Relaxed surfaces of Ti4GaAlN2 (P-6m2)

Miller indices refer to the conventional cell with roughly a = 3.0 Å, c = 13.5 Å. A slab's termination, or an adsorbate's site, needn't be the most stable one. Unless it was free, the lattice is the bulk crystal's, which may come from another functional.

A (0001) slab (1 Al, 1 Ga, 2 N and 4 Ti atoms), relaxed in RPBE with the first 4 atoms held:
8
Lattice="3.0245 0 0 -1.5123 2.6193 0 0 0 26.0273" pbc="T T F"
Ti 0 0 6.13
N 1.512 0.873 7.263
Ti 0 1.746 8.419
Ga 0 0 10.633
Ti 0 1.746 12.837
N 1.512 0.873 13.992
Ti 0 0 15.177
Al 0 1.746 17.428

A (0001) slab with Cl added as an adsorbate (4 Al, 1 Cl, 4 Ga, 8 N and 16 Ti atoms), relaxed in RPBE with the first 16 atoms held:
33
Lattice="6.049 0 0 -3.0245 5.2386 0 0 0 26.0273" pbc="T T F"
Al 0 1.746 6.094
Al 3.025 1.746 6.094
Al -1.512 4.366 6.094
Al 1.512 4.366 6.094
Ti 0 0 8.345
Ti 3.025 0 8.345
Ti -1.512 2.619 8.345
Ti 1.512 2.619 8.345
N 1.512 0.873 9.529
N 4.537 0.873 9.529
N 0 3.492 9.529
N 3.025 3.492 9.529
Ti 0 1.746 10.686
Ti 3.025 1.746 10.686
Ti -1.512 4.366 10.686
Ti 1.512 4.366 10.686
Ga -1.512 2.619 12.878
Ga 1.512 2.622 12.891
Ga 0.002 5.237 12.891
Ga 3.023 5.237 12.891
Ti -0.003 1.748 15.099
Ti 3.027 1.748 15.099
Ti -1.512 4.363 15.099
Ti 1.512 4.366 15.116
N 1.512 0.873 16.21
N 4.537 0.872 16.278
N 0.001 3.493 16.277
N 3.024 3.493 16.278
Ti 0.035 0.02 17.391
Ti 2.99 0.02 17.391
Ti -1.512 2.619 17.391
Ti 1.512 2.579 17.391
Cl 1.512 4.365 19.193

A (0001) slab with Cl added as an adsorbate (4 Al, 1 Cl, 4 Ga, 8 N and 16 Ti atoms), relaxed in RPBE with the first 16 atoms held:
33
Lattice="6.049 0 0 -3.0245 5.2386 0 0 0 26.0273" pbc="T T F"
Al 0 1.746 6.094
Al 3.025 1.746 6.094
Al -1.512 4.366 6.094
Al 1.512 4.366 6.094
Ti 0 0 8.345
Ti 3.025 0 8.345
Ti -1.512 2.619 8.345
Ti 1.512 2.619 8.345
N 1.512 0.873 9.529
N 4.537 0.873 9.529
N 0 3.492 9.529
N 3.025 3.492 9.529
Ti 0 1.746 10.686
Ti 3.025 1.746 10.686
Ti -1.512 4.366 10.686
Ti 1.512 4.366 10.686
Ga -1.512 2.619 12.884
Ga 1.512 2.621 12.886
Ga 0.002 5.238 12.886
Ga 3.023 5.238 12.886
Ti 0 1.746 15.095
Ti 3.025 1.746 15.095
Ti -1.512 4.365 15.095
Ti 1.512 4.366 15.114
N 1.512 0.873 16.233
N 4.537 0.878 16.259
N -0.005 3.49 16.259
N 3.029 3.49 16.259
Ti 0.003 0.002 17.411
Ti 3.022 0.002 17.411
Ti -1.512 2.619 17.36
Ti 1.512 2.616 17.411
Cl 1.512 0.873 19.26

A (0001) slab with OH added as an adsorbate (4 Al, 4 Ga, 1 H, 8 N, 1 O and 16 Ti atoms), relaxed in RPBE with the first 16 atoms held:
34
Lattice="6.049 0 0 -3.0245 5.2386 0 0 0 26.0273" pbc="T T F"
Al 0 1.746 6.094
Al 3.025 1.746 6.094
Al -1.512 4.366 6.094
Al 1.512 4.366 6.094
Ti 0 0 8.345
Ti 3.025 0 8.345
Ti -1.512 2.619 8.345
Ti 1.512 2.619 8.345
N 1.512 0.873 9.529
N 4.537 0.873 9.529
N 0 3.492 9.529
N 3.025 3.492 9.529
Ti 0 1.746 10.686
Ti 3.025 1.746 10.686
Ti -1.512 4.366 10.686
Ti 1.512 4.366 10.686
Ga 0 0 12.89
Ga 3.025 0 12.89
Ga -1.512 2.619 12.89
Ga 1.513 2.619 12.883
Ti -0.004 1.743 15.099
Ti 3.03 1.743 15.1
Ti -1.512 4.365 15.106
Ti 1.513 4.371 15.1
N 4.538 0.873 16.232
N 1.513 0.871 16.265
N 0 3.493 16.265
N 3.026 3.493 16.265
Ti 3.035 0.006 17.408
Ti 6.039 0.006 17.408
Ti 1.513 2.618 17.357
Ti 4.537 2.607 17.409
O -1.51 4.365 18.677
H -1.509 4.365 19.644

A (0001) slab with OH added as an adsorbate (4 Al, 4 Ga, 1 H, 8 N, 1 O and 16 Ti atoms), relaxed in RPBE with the first 16 atoms held:
34
Lattice="6.049 0 0 -3.0245 5.2386 0 0 0 26.0273" pbc="T T F"
Al 0 1.746 6.094
Al 3.025 1.746 6.094
Al -1.512 4.366 6.094
Al 1.512 4.366 6.094
Ti 0 0 8.345
Ti 3.025 0 8.345
Ti -1.512 2.619 8.345
Ti 1.512 2.619 8.345
N 1.512 0.873 9.529
N 4.537 0.873 9.529
N 0 3.492 9.529
N 3.025 3.492 9.529
Ti 0 1.746 10.686
Ti 3.025 1.746 10.686
Ti -1.512 4.366 10.686
Ti 1.512 4.366 10.686
Ga -1.513 2.62 12.88
Ga 1.512 2.629 12.886
Ga 0.007 5.235 12.886
Ga 3.016 5.235 12.886
Ti -0.004 1.75 15.087
Ti 3.027 1.75 15.086
Ti -1.513 4.363 15.087
Ti 1.511 4.367 15.127
N 1.511 0.875 16.191
N 4.536 0.877 16.258
N -0.003 3.493 16.259
N 3.025 3.493 16.259
Ti 4.535 2.62 17.345
Ti 0.025 0.017 17.419
Ti 2.997 0.017 17.419
Ti 1.512 2.59 17.419
O 1.51 0.872 18.746
H 1.51 0.873 19.715
